Relaxed crystal structures

ThMn3Al2 (Cmmm), relaxed in r2SCAN:
{"group": "Cmmm", "cell": {"a": 5.501, "b": 9.167, "c": 4.291}, "sites": [["Th", "2a", 0, 0, 0], ["Mn", "2c", 0.5, 0, 0.5], ["Mn", "4i", 0, 0.3384, 0], ["Al", "4f", 0.25, 0.25, 0.5]]}

ThMn2Ga3 (P6/mmm), relaxed in r2SCAN:
{"group": "P6/mmm", "cell": {"a": 5.376, "c": 4.233}, "sites": [["Th", "1a", 0, 0, 0], ["Mn", "2c", "1/3", "2/3", 0], ["Ga", "3g", 0.5, 0, 0.5]]}

ThMnRh2 (Fm-3m), relaxed in r2SCAN:
{"group": "Fm-3m", "cell": {"a": 6.683}, "sites": [["Th", "4a", 0, 0, 0], ["Mn", "4b", 0.5, 0.5, 0.5], ["Rh", "8c", 0.25, 0.25, 0.25]]}

ThMn2Fe3 (P6mm), relaxed in r2SCAN:
{"group": "P6mm", "cell": {"a": 5.131, "c": 4.203}, "sites": [["Th", "1a", 0, 0, 0], ["Mn", "2b", "1/3", "2/3", 0.0628], ["Fe", "3c", 0.5, 0, 0.5634]]}

ThMn2Al5 (Immm), relaxed in r2SCAN:
{"group": "Immm", "cell": {"a": 7.246, "b": 9.775, "c": 4.041}, "sites": [["Th", "2a", 0, 0, 0], ["Mn", "4h", 0, 0.2496, 0.5], ["Al", "2b", 0, 0.5, 0.5], ["Al", "8n", 0.1835, 0.3498, 0]]}

ThMn2Al3 (P6/mmm), relaxed in PBE:
{"group": "P6/mmm", "cell": {"a": 5.379, "c": 4.232}, "sites": [["Th", "1a", 0, 0, 0], ["Mn", "2c", "1/3", "2/3", 0], ["Al", "3g", 0.5, 0, 0.5]]}

ThMn2AlSi2 (Cmmm), relaxed in r2SCAN:
{"group": "Cmmm", "cell": {"a": 5.288, "b": 9.126, "c": 4.073}, "sites": [["Th", "2a", 0, 0, 0], ["Al", "2c", 0.5, 0, 0.5], ["Mn", "4i", 0, 0.3279, 0], ["Si", "4f", 0.25, 0.25, 0.5]]}

ThMn2Al2Si (Cmmm), relaxed in r2SCAN:
{"group": "Cmmm", "cell": {"a": 5.394, "b": 9.188, "c": 4.173}, "sites": [["Th", "2a", 0, 0, 0], ["Si", "2c", 0.5, 0, 0.5], ["Mn", "4i", 0, 0.3423, 0], ["Al", "4f", 0.25, 0.25, 0.5]]}
